Relaxed crystal structures

MoSi2O7 (Ima2), relaxed in r2SCAN+U:
{"group": "Ima2", "cell": {"a": 17.208, "b": 6.945, "c": 5.088}, "sites": [["Si", "8c", 0.0774, 0.1231, 0.5], ["Mo", "4b", 0.25, -0.0227, 0.2857], ["O", "4a", 0, 0, 0.4478], ["O", "8c", 0.079, 0.1956, 0.8011], ["O", "8c", 0.1519, -0.0149, 0.4467], ["O", "4b", 0.25, 0.1856, 0.1135], ["O", "4b", 0.25, 0.8061, 0.0444]]}

MoSi2O7 (P4/mnc), relaxed in r2SCAN+U:
{"group": "P4/mnc", "cell": {"a": 8.656, "c": 17.453}, "sites": [["Si", "16i", 0.2161, 0.1404, 0.1745], ["Mo", "8h", 0.2566, 0.2739, 0], ["O", "8g", 0.1932, 0.6932, 0.25], ["O", "16i", 0.0448, 0.2115, 0.1743], ["O", "16i", 0.3066, 0.2033, 0.0992], ["O", "8h", 0.2728, 0.4713, 0], ["O", "8h", 0.0632, 0.2447, 0]]}

MoSi2O7 (Cccm), relaxed in r2SCAN+U:
{"group": "Cccm", "cell": {"a": 12.037, "b": 12.256, "c": 17.504}, "sites": [["Mo", "8l", 0.0142, 0.2375, 0], ["Mo", "8l", 0.2357, 0.4851, 0], ["Si", "16m", 0.0688, 0.2776, 0.3249], ["Si", "16m", 0.2135, 0.0737, 0.3252], ["O", "8g", 0.2189, 0, 0.25], ["O", "8h", 0, 0.3117, 0.25], ["O", "8l", 0.1032, 0.8394, 0], ["O", "8l", 0.1188, 0.1428, 0], ["O", "8l", 0.1466, 0.5922, 0], ["O", "8l", 0.1492, 0.3739, 0], ["O", "16m", 0.009, 0.2939, 0.1003], ["O", "16m", 0.1058, 0.1513, 0.3195], ["O", "16m", 0.1759, 0.3542, 0.3315], ["O", "16m", 0.2053, 0.0032, 0.0994]]}

MoSi2O7 (Cm), relaxed in r2SCAN+U:
{"group": "Im", "cell": {"a": 8.211, "b": 15.639, "c": 4.863, "beta": 89.76}, "sites": [["Si", "4b", 0.1873, 0.2029, 0.967], ["Si", "4b", 0.8076, 0.203, 0.9661], ["Mo", "2a", 0.2976, 0, 0.7584], ["Mo", "2a", 0.7947, 0, 0.7627], ["O", "4b", -0.0022, 0.2052, 0.8898], ["O", "4b", 0.2817, 0.2744, 0.7868], ["O", "4b", 0.2128, 0.2256, 0.2874], ["O", "4b", 0.2595, 0.1089, -0.0964], ["O", "4b", 0.7372, 0.1087, -0.1018], ["O", "2a", 0.5069, 0, 0.7643], ["O", "2a", 0.0011, 0, 0.8246], ["O", "2a", 0.2534, 0, 0.4208], ["O", "2a", 0.7842, 0, 0.4167]]}

MoB2O6 (Pmn21), relaxed in r2SCAN+U:
{"group": "Pmn2_1", "cell": {"a": 14.358, "b": 3.814, "c": 4.327}, "sites": [["Mo", "2a", 0, 0.8857, 0.881], ["B", "4b", 0.2092, 0.9379, 0.8845], ["O", "4b", 0.219, 0.9613, 0.1984], ["O", "4b", 0.1272, 0.81, 0.7722], ["O", "2a", 0, 0.3389, 0.8115], ["O", "2a", 0, 0.8666, 0.2701]]}

Ge2MoO7 (Cm), relaxed in r2SCAN:
{"group": "Im", "cell": {"a": 8.428, "b": 15.824, "c": 4.956, "beta": 90.25}, "sites": [["Ge", "4b", 0.1873, 0.1993, 0.967], ["Ge", "4b", 0.8019, 0.2, 0.9663], ["Mo", "2a", 0.3012, 0, 0.7167], ["Mo", "2a", 0.7926, 0, 0.7403], ["O", "4b", -0.0052, 0.2014, 0.8457], ["O", "4b", 0.2919, 0.2816, 0.8121], ["O", "4b", 0.1987, 0.2166, 0.3133], ["O", "4b", 0.2742, 0.1023, -0.1039], ["O", "4b", 0.7169, 0.1038, -0.1236], ["O", "2a", 0.5008, 0, 0.656], ["O", "2a", -0.0118, 0, 0.8313], ["O", "2a", 0.2164, 0, 0.4088], ["O", "2a", 0.798, 0, 0.3999]]}

MoSi2O7 (Pnnm), relaxed in r2SCAN+U:
{"group": "Pnnm", "cell": {"a": 7.967, "b": 5.036, "c": 15.609}, "sites": [["Si", "8h", 0.1906, 0.9001, 0.2008], ["Mo", "4g", 0.2837, 0.0354, 0], ["O", "4e", 0, 0, 0.1952], ["O", "8h", 0.3027, 0.1213, 0.249], ["O", "8h", 0.2657, 0.856, 0.1051], ["O", "4g", 0.1158, 0.2385, 0], ["O", "4g", 0.452, 0.2457, 0]]}

MoSi2O7 (Cc), relaxed in r2SCAN+U:
{"group": "Cc", "cell": {"a": 4.839, "b": 15.685, "c": 8.05, "beta": 89.61}, "sites": [["Si", "4a", 0.972, 0.2034, 0.189], ["Si", "4a", 0.971, 0.2, 0.8025], ["Mo", "4a", 0.7705, 0.0009, 0.2954], ["O", "4a", 0.8922, 0.1998, 0.9964], ["O", "4a", 0.7941, 0.2781, 0.2778], ["O", "4a", 0.2946, 0.2269, 0.2094], ["O", "4a", 0.9062, 0.1124, 0.2749], ["O", "4a", 0.9011, 0.1069, 0.7263], ["O", "4a", 0.8123, 0.9879, 0.507], ["O", "4a", 0.4248, 0.003, 0.2726]]}

MoSi2O7 (Cc), relaxed in r2SCAN:
{"group": "Cc", "cell": {"a": 4.76, "b": 15.535, "c": 7.945, "beta": 89.4}, "sites": [["Si", "4a", 0.026, 0.1999, 0.188], ["Si", "4a", 0.0265, 0.1969, 0.8034], ["Mo", "4a", 0.7626, 0.0006, 0.2931], ["O", "4a", 0.1215, 0.1829, 0.9957], ["O", "4a", 0.7981, 0.2769, 0.1924], ["O", "4a", 0.2967, 0.2268, 0.2956], ["O", "4a", 0.8888, 0.1143, 0.2706], ["O", "4a", 0.8924, 0.1092, 0.729], ["O", "4a", 0.8082, 0.9893, 0.508], ["O", "4a", 0.4102, 0.0013, 0.2728]]}

MoSi2O7 (Cc), relaxed in r2SCAN+U:
{"group": "Cc", "cell": {"a": 4.758, "b": 15.549, "c": 7.926, "beta": 89.4}, "sites": [["Si", "4a", 0.026, 0.1998, 0.188], ["Si", "4a", 0.0265, 0.1969, 0.8029], ["Mo", "4a", 0.7627, 0.0006, 0.2919], ["O", "4a", 0.1227, 0.1828, 0.9955], ["O", "4a", 0.7977, 0.2767, 0.1915], ["O", "4a", 0.2963, 0.2269, 0.2961], ["O", "4a", 0.8887, 0.1143, 0.2707], ["O", "4a", 0.8924, 0.1093, 0.7283], ["O", "4a", 0.8094, 0.9891, 0.5076], ["O", "4a", 0.4102, 0.0013, 0.272]]}
